Relaxed surfaces of Sr2Ru3O8 (C2/m)

Miller indices refer to the conventional cell with roughly a = 11.5 Å, b = 6.4 Å, c = 5.3 Å, beta = 110.6°. A slab's termination, or an adsorbate's site, needn't be the most stable one. Unless it was free, the lattice is the bulk crystal's, which may come from another functional.

A (100) slab (48 O, 18 Ru and 12 Sr atoms), relaxed in r2SCAN with the first 30 atoms held:
78
Lattice="5.2723 0 0 -0.0006 12.6906 0 0 0 30.8727" pbc="T T F"
Sr 3.223 0 12.422
Sr 3.223 6.345 12.422
Sr 5.269 3.173 13.075
Sr 5.269 9.518 13.075
O 1.758 0 14.437
O 4.273 1.366 14.381
O 2.07 3.173 14.354
O 4.273 4.978 14.381
O 1.758 6.345 14.437
O 4.273 7.712 14.381
O 2.07 9.518 14.354
O 4.272 11.324 14.381
Ru 0 0 15.436
Ru 2.636 1.63 15.436
Ru 2.636 4.715 15.436
Ru 0 6.345 15.436
Ru 2.636 7.976 15.436
Ru 2.635 11.06 15.436
O 3.514 0 16.435
O 3.514 6.345 16.435
O 0.999 1.367 16.492
O 3.202 3.173 16.519
O 0.999 4.979 16.492
O 0.999 7.712 16.492
O 3.202 9.518 16.519
O 0.999 11.324 16.492
Sr 0.003 3.173 17.797
Sr 0.003 9.518 17.797
Sr 2.049 0 18.451
Sr 2.049 6.346 18.451
Sr 3.227 0 8.105
Sr 3.226 6.345 8.108
O 0.139 -0.001 8.857
O 0.14 6.345 8.856
O 2.257 1.823 9.034
O 2.257 4.518 9.032
O 2.257 8.171 9.032
O 2.256 10.866 9.034
O 4.974 3.172 9.075
O 4.974 9.518 9.075
Ru 0.614 1.564 10.021
Ru 0.615 4.78 10.02
Ru 0.614 7.909 10.02
Ru 0.613 11.126 10.021
Ru 3.25 3.172 10.065
Ru 3.249 9.518 10.065
O 1.2 0 11.091
O 4.247 1.776 11.095
O 1.451 3.172 11.057
O 4.248 4.57 11.093
O 1.202 6.345 11.089
O 4.248 8.12 11.094
O 1.45 9.518 11.057
O 4.247 10.914 11.095
O 4.072 0 19.781
O 1.025 1.776 19.778
O 3.822 3.173 19.816
O 1.024 4.571 19.779
O 4.069 6.346 19.784
O 1.024 8.12 19.779
O 3.821 9.519 19.816
O 1.024 10.915 19.778
Ru 2.023 3.173 20.808
Ru 2.022 9.519 20.808
Ru 4.658 1.565 20.851
Ru 4.658 4.781 20.852
Ru 4.657 7.91 20.852
Ru 4.658 11.127 20.851
O 3.015 1.824 21.839
O 0.298 3.173 21.798
O 3.015 4.519 21.841
O 3.015 8.172 21.841
O 0.298 9.519 21.798
O 3.015 10.867 21.839
O 5.134 0.001 22.015
O 5.131 6.346 22.017
Sr 2.046 0 22.767
Sr 2.045 6.346 22.765

A (111) slab (96 O, 36 Ru and 24 Sr atoms), relaxed in r2SCAN with the first 48 atoms held:
156
Lattice="6.5703 0 0 2.8336 16.2542 0 0 0 35.5982" pbc="T T F"
Ru 4.461 0.707 15.297
O 4.079 5.747 15.34
Ru 5.878 8.835 15.297
O 5.496 13.874 15.34
O 6.43 4.04 15.44
O 7.847 12.167 15.44
Sr 2.45 3.974 15.745
Sr 3.867 12.101 15.745
O 6.268 1.229 15.874
O 7.685 9.356 15.874
Ru 5.914 5.845 16.115
Ru 7.331 13.972 16.115
O 4.144 2.334 16.357
O 5.561 10.461 16.357
Sr 2.808 7.716 16.486
Sr 4.225 15.843 16.486
O 5.399 7.65 16.79
O 6.816 15.778 16.79
Ru 5.951 2.856 16.934
O 1.18 5.944 16.891
Ru 7.367 10.983 16.934
O 2.596 14.071 16.891
O 1.259 3.232 17.803
O 5.646 4.751 17.795
O 2.676 11.359 17.803
O 7.063 12.878 17.795
O 5.726 2.039 18.708
Ru 0.955 5.127 18.664
O 7.142 10.167 18.708
Ru 2.371 13.254 18.664
O 1.507 0.333 18.808
O 2.923 8.46 18.808
Sr 4.097 0.267 19.112
Sr 5.514 8.394 19.112
O 2.761 5.649 19.242
O 4.178 13.776 19.242
Ru 0.991 2.138 19.483
Ru 2.408 10.265 19.483
O 7.207 6.754 19.724
O 8.624 14.881 19.724
Sr 4.455 4.009 19.853
Sr 5.872 12.136 19.853
O 7.046 3.943 20.158
O 8.462 12.07 20.158
O 2.827 2.237 20.258
Ru 2.444 7.276 20.302
O 4.243 10.364 20.258
Ru 3.861 15.403 20.302
O 2.092 6.506 8.229
O 3.509 14.633 8.229
O 1.823 3.477 8.685
O 3.24 11.605 8.685
O 6.037 4.959 8.807
O 7.454 13.087 8.806
O 2.17 0.801 8.898
O 3.586 8.928 8.898
Sr 4.321 3.249 9.022
Sr 5.738 11.376 9.022
Ru 0.385 0.072 9.096
Ru 1.802 8.199 9.096
Ru 1.23 5.193 9.357
Ru 2.647 13.32 9.357
Sr 4.743 6.913 9.729
Sr 6.16 15.04 9.729
O 6.035 1.64 9.805
O 7.452 9.767 9.805
Ru 1.321 2.2 10.089
O 7.176 6.982 10.089
Ru 2.738 10.327 10.089
O 8.593 15.109 10.089
O 3.092 5.231 10.257
O 4.509 13.358 10.257
O 3.124 2.539 11.028
O 0.948 4.026 11.023
O 4.541 10.666 11.028
O 2.365 12.153 11.023
O 1.093 1.301 11.952
Ru 2.829 4.384 11.966
O 4.812 7.686 12.05
O 2.509 9.428 11.952
Ru 4.245 12.511 11.966
O 6.229 15.813 12.05
Sr 7.404 7.683 12.42
Sr 8.821 15.81 12.42
O 4.626 4.87 12.574
O 6.042 12.997 12.574
Ru 2.858 1.394 12.719
Ru 4.275 9.521 12.719
O 2.506 6.013 13.011
O 3.922 14.14 13.011
Sr 6.352 3.25 13.121
Sr 7.769 11.377 13.12
O 2.328 3.204 13.446
O 3.744 11.331 13.446
O 4.687 1.509 13.51
O 6.104 9.636 13.51
Ru 4.321 6.545 13.561
Ru 5.738 14.672 13.561
O 2.576 0.309 14.394
O 6.191 6.938 14.442
O 3.993 8.436 14.394
O 7.608 15.065 14.442
O 0.714 1.045 21.156
O 4.329 7.675 21.204
O 2.131 9.172 21.156
O 5.746 15.802 21.204
Ru 2.584 1.438 22.037
Ru 4.001 9.565 22.037
O 2.218 6.474 22.088
O 3.635 14.601 22.088
O 4.578 4.78 22.152
O 5.995 12.907 22.152
Sr 7.124 4.733 22.478
Sr 8.541 12.86 22.478
O 4.4 1.97 22.587
O 5.817 10.098 22.587
Ru 4.047 6.59 22.879
Ru 5.464 14.717 22.879
O 2.28 3.113 23.024
O 3.697 11.24 23.024
Sr 6.071 0.301 23.178
Sr 7.488 8.428 23.178
O 2.093 0.297 23.548
O 3.51 8.424 23.548
Ru 4.077 3.599 23.632
O 5.813 6.682 23.646
Ru 5.494 11.726 23.632
O 7.229 14.809 23.647
O 5.957 3.957 24.575
O 3.781 5.444 24.57
O 7.374 12.084 24.575
O 5.198 13.571 24.57
O 3.813 2.753 25.342
O 5.23 10.88 25.342
O 6.3 1.001 25.509
Ru 5.584 5.783 25.509
O 7.716 9.128 25.509
Ru 7.001 13.91 25.509
O 7.44 6.343 25.794
O 8.857 14.47 25.793
Sr 2.162 1.07 25.869
Sr 3.579 9.197 25.869
Ru 5.675 2.791 26.241
Ru 7.091 10.918 26.241
Ru 6.52 7.911 26.502
Ru 7.937 16.039 26.502
Sr 2.584 4.734 26.577
Sr 4.001 12.861 26.577
O 4.736 7.182 26.7
O 6.153 15.309 26.7
O 0.868 3.024 26.792
O 2.285 11.151 26.792
O 5.082 4.506 26.913
O 6.499 12.633 26.913
O 4.813 1.477 27.369
O 6.23 9.604 27.369
